Relaxed surfaces of Bi2Te3 (R-3m)

Miller indices refer to the conventional cell with roughly a = 4.4 Å, c = 31.2 Å. A slab's termination, or an adsorbate's site, needn't be the most stable one. Unless it was free, the lattice is the bulk crystal's, which may come from another functional.

A (0001) slab (4 Bi and 6 Te atoms), relaxed in r2SCAN+rVV10 with the first 6 atoms held:
10
Lattice="4.3975 0 0 -2.1988 3.8084 0 0 0 32.4848" pbc="T T F"
Te 0 2.539 10.988
Bi 0 0 13.032
Te 2.199 1.269 14.746
Te 0 2.539 17.738
Bi 0 0 19.453
Te 2.199 1.269 21.497
Te 0 0 7.243
Bi 2.199 1.269 8.946
Bi 0 2.539 23.539
Te 0 0 25.242
